Relaxed structures from a DFT study of these cases:
- Mo in place of one Co atom 0.7 Å below the Si-terminated CoSi2(111) surface
- Mo in place of one Co atom 3.8 Å below the Si-terminated CoSi2(111) surface

They can include metastable forms, forms that only their symmetry keeps from distorting, and reference structures, such as a clean host or a free molecule. Many lattices were held, and may come from another functional. Learned potentials proposed many of the starting structures, and made any amorphous part.

A slab (15 Co, 1 Mo and 32 Si atoms), relaxed in rev-vdW-DF2 with the first 12 atoms held:
48
Lattice="7.5604 0 0 -3.7802 6.5475 0 0 0 24.3" pbc="T T F"
Si 0 2.183 5.5
Si 3.78 2.183 5.5
Si -1.89 5.456 5.5
Si 1.89 5.456 5.5
Co 1.89 1.091 6.272
Co 5.67 1.091 6.272
Co 0 4.365 6.272
Co 3.78 4.365 6.272
Si 0 0 7.043
Si 3.78 0 7.043
Si -1.89 3.274 7.043
Si 1.89 3.274 7.043
Si 1.899 1.086 8.561
Si 5.67 1.091 8.56
Si -0.009 4.359 8.56
Si 3.78 4.375 8.56
Co 0.007 0.016 9.365
Co 1.89 3.274 9.365
Co 5.653 3.272 9.365
Co 0.01 6.533 9.365
Si -0.009 2.197 10.125
Si 3.772 2.168 10.125
Si -1.89 5.456 10.134
Si 1.907 5.457 10.125
Si 0.015 0.06 11.665
Si 1.891 3.273 11.678
Si 5.611 3.256 11.665
Si 0.045 6.504 11.665
Co 3.724 2.103 12.453
Co -0.04 2.271 12.453
Co 1.988 5.446 12.453
Co -1.89 5.456 12.454
Si 1.78 1.079 13.222
Si 3.847 4.275 13.222
Si 0.045 4.466 13.222
Si 5.671 1.091 13.281
Si 3.572 1.97 14.726
Si -0.078 2.47 14.726
Si 2.179 5.38 14.726
Si -1.889 5.456 14.772
Co 1.49 1.077 15.549
Co 3.993 4.024 15.549
Co 0.19 4.718 15.549
Mo 5.671 1.091 15.837
Si 1.891 3.273 16.194
Si 3.383 0.187 16.434
Si -1.528 3.525 16.434
Si 3.819 6.108 16.434

A slab (15 Co, 1 Mo and 32 Si atoms), relaxed in rev-vdW-DF2 with the first 12 atoms held:
48
Lattice="7.5604 0 0 -3.7802 6.5475 0 0 0 24.3" pbc="T T F"
Si 0 2.183 5.5
Si 3.78 2.183 5.5
Si -1.89 5.456 5.5
Si 1.89 5.456 5.5
Co 1.89 1.091 6.272
Co 5.67 1.091 6.272
Co 0 4.365 6.272
Co 3.78 4.365 6.272
Si 0 0 7.043
Si 3.78 0 7.043
Si -1.89 3.274 7.043
Si 1.89 3.274 7.043
Si 5.705 1.082 8.548
Si 1.895 1.1 8.567
Si 3.739 4.333 8.552
Si 0.002 4.401 8.553
Co 5.668 3.274 9.346
Co 3.825 0.051 9.399
Co 1.826 3.28 9.413
Co 3.802 6.493 9.354
Si -1.834 5.454 10.082
Si -0.043 2.116 10.154
Si 3.759 2.24 10.161
Si 1.904 5.47 10.238
Si -1.884 3.274 11.63
Si -3.641 6.434 11.616
Si 3.937 0.223 11.694
Si 1.711 3.171 11.676
Co -1.61 5.531 12.392
Co -0.184 1.933 12.52
Co 3.708 2.4 12.526
Mo 1.956 5.424 12.921
Si 1.89 1.162 13.247
Si -0.091 4.098 13.187
Si 4.165 4.479 13.236
Si 5.468 1.286 13.562
Si -1.836 5.734 14.778
Si -0.097 2.336 14.884
Si 3.731 2.467 14.889
Si 1.855 5.909 15.332
Co 0.035 4.623 15.396
Co 3.762 4.732 15.443
Co 1.844 1.328 15.582
Co 5.582 1.488 15.941
Si 1.881 3.516 16.16
Si -1.899 3.694 16.285
Si 0.024 0.317 16.415
Si 3.663 0.283 16.389

A slab (15 Co, 1 Mo and 32 Si atoms), relaxed in rev-vdW-DF2 with the first 12 atoms held:
48
Lattice="7.5604 0 0 -3.7802 6.5475 0 0 0 24.3" pbc="T T F"
Si 0 2.183 5.5
Si 3.78 2.183 5.5
Si -1.89 5.456 5.5
Si 1.89 5.456 5.5
Co 1.89 1.091 6.272
Co 5.67 1.091 6.272
Co 0 4.365 6.272
Co 3.78 4.365 6.272
Si 0 0 7.043
Si 3.78 0 7.043
Si -1.89 3.274 7.043
Si 1.89 3.274 7.043
Si 5.661 1.103 8.527
Si -0.003 4.31 8.539
Si 1.829 1.123 8.577
Si 3.842 4.358 8.56
Co -0.11 6.53 9.268
Co -1.846 3.235 9.412
Co 7.51 0.006 9.478
Co 1.986 3.298 9.479
Si 1.769 5.5 9.802
Si 3.885 2.081 10.107
Si -1.905 5.413 10.123
Si 0.075 2.236 10.166
Si -0.02 6.353 11.579
Si 0.347 0.303 11.726
Si -1.657 3.212 11.745
Si 2.378 2.981 11.771
Mo 2.235 5.392 12.183
Co 4.197 1.822 12.488
Co 0.378 2.382 12.526
Co -1.898 5.392 12.485
Si 2.164 1.015 13.358
Si 6.13 1.09 13.406
Si 4.047 4.05 13.361
Si 0.13 4.478 13.363
Si 2.139 5.412 14.825
Si 4.077 2.037 14.865
Si 0.305 2.21 14.87
Si -1.706 5.403 14.862
Co 2.143 1.032 15.641
Co 4.003 4.238 15.609
Co 0.221 4.385 15.646
Co 6.004 1.043 15.665
Si -1.632 3.227 16.332
Si 2.106 3.237 16.337
Si -3.513 6.433 16.345
Si 0.297 6.524 16.36
